Relaxed surfaces of TaCuGa2 (I4/mmm)

Miller indices refer to the conventional cell with roughly a = 3.9 Å, c = 8.0 Å. A slab's termination, or an adsorbate's site, needn't be the most stable one. Unless it was free, the lattice is the bulk crystal's, which may come from another functional.

A (103) slab (14 Cu, 28 Ga and 14 Ta atoms), relaxed in r2SCAN with the first 26 atoms held:
56
Lattice="7.317 0 0 1.9165 7.2401 0 0 0 30.8314" pbc="T T F"
Cu 4.093 0.853 12.002
Cu 5.052 4.473 12.002
Ga 6.794 0.139 12.571
Ga 7.752 3.759 12.571
Ta 3.135 3.044 13.14
Ta 4.093 6.664 13.14
Ga 5.835 2.329 13.709
Ga 6.794 5.949 13.709
Cu 1.219 1.614 14.278
Cu 2.177 5.234 14.278
Ga 3.919 0.9 14.847
Ga 4.877 4.52 14.847
Ta 6.619 0.185 15.416
Ta 7.577 3.805 15.416
Ga 2.961 3.09 15.985
Ga 3.919 6.71 15.985
Cu 5.661 2.375 16.554
Cu 6.619 5.995 16.554
Ga 1.044 1.66 17.123
Ga 2.002 5.281 17.123
Ta 3.744 0.946 17.692
Ta 4.703 4.566 17.692
Ga 6.445 0.231 18.261
Ga 7.403 3.851 18.261
Cu 2.786 3.136 18.83
Cu 3.744 6.756 18.83
Ga 5.79 6.318 7.565
Ga 1.631 0.049 7.834
Ga 7.672 2.276 8.45
Ta 7.933 5.006 8.374
Ga 5.489 4.099 8.882
Cu 3.186 4.981 8.891
Cu 4.781 0.65 9.328
Ta 1.935 7.144 9.92
Ga 3.736 2.86 10.299
Cu 1.471 3.559 10.282
Ga 4.587 6.668 10.33
Ta 6.231 2.329 10.818
Ta 7.052 5.755 10.784
Ga 1.509 1.524 11.603
Ga 2.495 5.17 11.681
Ga 5.343 2.44 19.15
Ga 6.328 6.085 19.228
Ta 0.786 1.855 20.047
Ta 1.607 5.281 20.013
Ga 3.251 0.941 20.502
Cu 6.366 4.05 20.549
Ga 4.102 4.75 20.532
Ta 5.903 0.466 20.911
Cu 3.057 6.959 21.503
Cu 4.651 2.629 21.941
Ga 2.349 3.511 21.949
Ga 7.482 5.333 22.382
Ta 7.221 2.603 22.458
Ga 4.29 0.32 22.998
Ga 2.048 1.292 23.266
